Relaxed structures: Pbcm TlF(100) on Fd-3m Si(110)

3 cells of TlF(100) on 4 of Si(110), with [010] along [001]; the film is strained by +1.5% and +1.4% in the plane and −0.8% along its normal. The learned potential PET-MAD placed the film on the substrate, for up to three pairs of terminations. DFT then relaxed up to 6 Å on each side of the interface, with the rest of the substrate held and the rest of the film rigid, and the same atoms of each slab alone.

The interface (36 F, 8 H, 96 Si and 36 Tl atoms), relaxed in r2SCAN+rVV10:
176
Lattice="0 5.431 0 -15.3612 0 0 0 0 53.76" pbc="T T F"
H -15.353 2.223 6.701
H -11.513 2.223 6.701
H -7.673 2.223 6.701
H -3.832 2.223 6.701
H -13.43 4.58 6.701
H -9.589 4.58 6.701
H -5.749 4.58 6.701
H -1.909 4.58 6.701
Si -13.434 0.02 7.917
Si -9.593 0.02 7.917
Si -5.753 0.02 7.917
Si -1.913 0.02 7.917
Si -15.353 1.355 7.918
Si -11.513 1.355 7.918
Si -7.672 1.355 7.918
Si -3.832 1.355 7.918
Si -15.355 2.723 9.817
Si -11.515 2.723 9.817
Si -7.675 2.723 9.817
Si -3.834 2.723 9.817
Si -13.434 4.077 9.816
Si -9.594 4.077 9.816
Si -5.754 4.077 9.816
Si -1.913 4.077 9.816
Si -13.439 0.004 11.731
Si -9.598 0.004 11.731
Si -5.758 0.004 11.731
Si -1.918 0.004 11.731
Si -15.357 1.359 11.73
Si -11.517 1.359 11.73
Si -7.677 1.359 11.73
Si -3.836 1.359 11.73
Si -11.521 2.716 13.644
Si -7.681 2.716 13.644
Si -3.84 2.716 13.644
Si 0 2.716 13.644
Si -13.441 4.073 13.644
Si -9.601 4.073 13.644
Si -5.76 4.073 13.644
Si -1.92 4.073 13.644
Si -13.441 0 15.564
Si -9.601 0 15.564
Si -5.76 0 15.564
Si -1.92 0 15.564
Si -11.521 1.358 15.564
Si -7.681 1.358 15.564
Si -3.84 1.358 15.564
Si 0 1.358 15.564
Si -11.521 2.716 17.485
Si -7.681 2.716 17.485
Si -3.84 2.716 17.485
Si 0 2.716 17.485
Si -13.441 4.073 17.485
Si -9.601 4.073 17.485
Si -5.76 4.073 17.485
Si -1.92 4.073 17.485
Si -13.441 0 19.405
Si -9.601 0 19.405
Si -5.76 0 19.405
Si -1.92 0 19.405
Si -11.521 1.358 19.405
Si -7.681 1.358 19.405
Si -3.84 1.358 19.405
Si 0 1.358 19.405
Si -11.521 2.716 21.325
Si -7.681 2.716 21.325
Si -3.84 2.716 21.325
Si 0 2.716 21.325
Si -13.441 4.073 21.325
Si -9.601 4.073 21.325
Si -5.76 4.073 21.325
Si -1.92 4.073 21.325
Si -13.441 0 23.245
Si -9.601 0 23.245
Si -5.76 0 23.245
Si -1.92 0 23.245
Si -11.521 1.358 23.245
Si -7.681 1.358 23.245
Si -3.84 1.358 23.245
Si 0 1.358 23.245
Si -13.443 4.08 25.15
Si -15.355 2.72 25.171
Si -11.529 2.721 25.17
Si -7.678 2.704 25.2
Si -3.843 2.703 25.2
Si -9.602 4.074 25.174
Si -5.761 4.066 25.175
Si -1.92 4.074 25.174
Si -13.442 0.027 27.069
Si -9.641 0.068 27.07
Si -1.884 0.064 27.073
Si -7.658 1.315 27.145
Si -3.864 1.317 27.147
Si -15.332 1.425 27.128
Si -11.554 1.428 27.128
Si -5.761 5.351 27.144
Si -13.442 3.669 28.531
Si -9.751 3.803 28.62
Si -1.772 3.798 28.624
Si -7.641 2.928 28.843
Si -3.881 2.916 28.865
Si -15.318 2.498 29.245
Si -11.565 2.501 29.246
Si -5.761 4.268 29.23
Tl -10.876 5.03 31.733
Tl -0.695 5.028 31.722
Tl -8.218 2.256 31.759
Tl -3.366 2.26 31.752
Tl -13.453 2.045 31.936
Tl -5.79 5.36 32.095
F -3.248 4.568 32.445
F -10.649 2.606 32.507
F -0.945 2.597 32.486
F -13.476 4.527 32.467
F -8.327 4.574 32.46
F -5.781 2.932 32.58
F -8.231 1.868 34.1
F -3.343 1.859 34.072
F -0.633 5.374 34.142
F -10.945 5.377 34.154
F -13.472 1.955 34.42
F -5.787 5.312 34.601
Tl -10.865 2.324 34.9
Tl -0.71 2.324 34.882
Tl -13.469 4.883 34.914
Tl -8.395 4.912 34.915
Tl -3.18 4.909 34.903
Tl -5.788 2.399 35.018
Tl -13.468 2.198 37.799
Tl -8.348 2.198 37.799
Tl -3.228 2.198 37.799
Tl -10.908 5.035 37.798
Tl -5.788 5.035 37.798
Tl -0.667 5.035 37.798
F -10.909 2.608 38.521
F -5.788 2.608 38.521
F -0.668 2.608 38.521
F -13.469 4.625 38.52
F -8.349 4.625 38.52
F -3.229 4.625 38.52
F -13.469 1.909 40.214
F -8.348 1.909 40.214
F -3.228 1.909 40.214
F -10.908 5.324 40.213
F -5.788 5.324 40.213
F -0.668 5.324 40.213
Tl -10.908 2.32 40.935
Tl -5.788 2.32 40.935
Tl -0.667 2.32 40.935
Tl -13.468 4.913 40.935
Tl -8.348 4.913 40.935
Tl -3.228 4.913 40.935
Tl -13.467 2.201 43.83
Tl -8.347 2.201 43.83
Tl -3.226 2.201 43.83
Tl -10.909 5.03 43.827
Tl -5.788 5.03 43.827
Tl -0.668 5.03 43.827
F -10.905 2.613 44.544
F -5.785 2.613 44.544
F -0.664 2.613 44.544
F -13.472 4.626 44.547
F -8.352 4.626 44.547
F -3.231 4.626 44.547
F -13.473 1.915 46.246
F -8.352 1.915 46.246
F -3.232 1.915 46.246
F -10.908 5.329 46.249
F -5.788 5.329 46.249
F -0.667 5.329 46.249
Tl -10.913 2.314 46.969
Tl -5.792 2.314 46.969
Tl -0.672 2.314 46.969
Tl -13.469 4.93 46.963
Tl -8.349 4.93 46.963
Tl -3.228 4.93 46.963

The strained slab of Pbcm TlF(100) alone (36 F and 36 Tl atoms), relaxed in r2SCAN+rVV10:
72
Lattice="0 5.431 0 -15.3612 0 0 0 0 28.8" pbc="T T F"
Tl -13.469 2.256 6.802
Tl -8.35 2.256 6.799
Tl -3.232 2.259 6.804
Tl -10.911 5.072 6.802
Tl -5.791 5.072 6.799
Tl -0.672 5.077 6.801
F -10.909 2.656 7.527
F -5.79 2.658 7.524
F -0.668 2.66 7.528
F -13.469 4.672 7.521
F -8.344 4.674 7.523
F -3.226 4.677 7.521
F -13.47 1.961 9.219
F -8.349 1.958 9.216
F -3.227 1.959 9.219
F -10.906 5.377 9.218
F -5.789 5.377 9.218
F -0.667 5.378 9.216
Tl -10.91 2.364 9.943
Tl -5.788 2.364 9.938
Tl -0.668 2.364 9.944
Tl -13.468 4.968 9.935
Tl -8.35 4.965 9.937
Tl -3.228 4.966 9.936
Tl -13.467 2.244 12.831
Tl -8.347 2.244 12.831
Tl -3.226 2.244 12.831
Tl -10.907 5.081 12.83
Tl -5.787 5.081 12.83
Tl -0.666 5.081 12.83
F -10.908 2.654 13.552
F -5.787 2.654 13.552
F -0.667 2.654 13.552
F -13.468 4.671 13.551
F -8.348 4.671 13.551
F -3.228 4.671 13.551
F -13.468 1.955 15.246
F -8.347 1.955 15.246
F -3.227 1.955 15.246
F -10.907 5.37 15.245
F -5.787 5.37 15.245
F -0.666 5.37 15.245
Tl -10.907 2.365 15.967
Tl -5.787 2.365 15.967
Tl -0.666 2.365 15.967
Tl -13.467 4.959 15.966
Tl -8.347 4.959 15.966
Tl -3.226 4.959 15.966
Tl -13.466 2.247 18.861
Tl -8.346 2.247 18.861
Tl -3.225 2.247 18.861
Tl -10.908 5.075 18.858
Tl -5.787 5.075 18.858
Tl -0.667 5.075 18.858
F -10.904 2.659 19.576
F -5.783 2.659 19.576
F -0.663 2.659 19.576
F -13.471 4.671 19.578
F -8.351 4.671 19.578
F -3.23 4.671 19.578
F -13.472 1.961 21.277
F -8.351 1.961 21.277
F -3.231 1.961 21.277
F -10.907 5.375 21.28
F -5.787 5.375 21.28
F -0.666 5.375 21.28
Tl -10.912 2.36 22.001
Tl -5.791 2.36 22.001
Tl -0.671 2.36 22.001
Tl -13.468 4.975 21.995
Tl -8.348 4.975 21.995
Tl -3.227 4.975 21.995
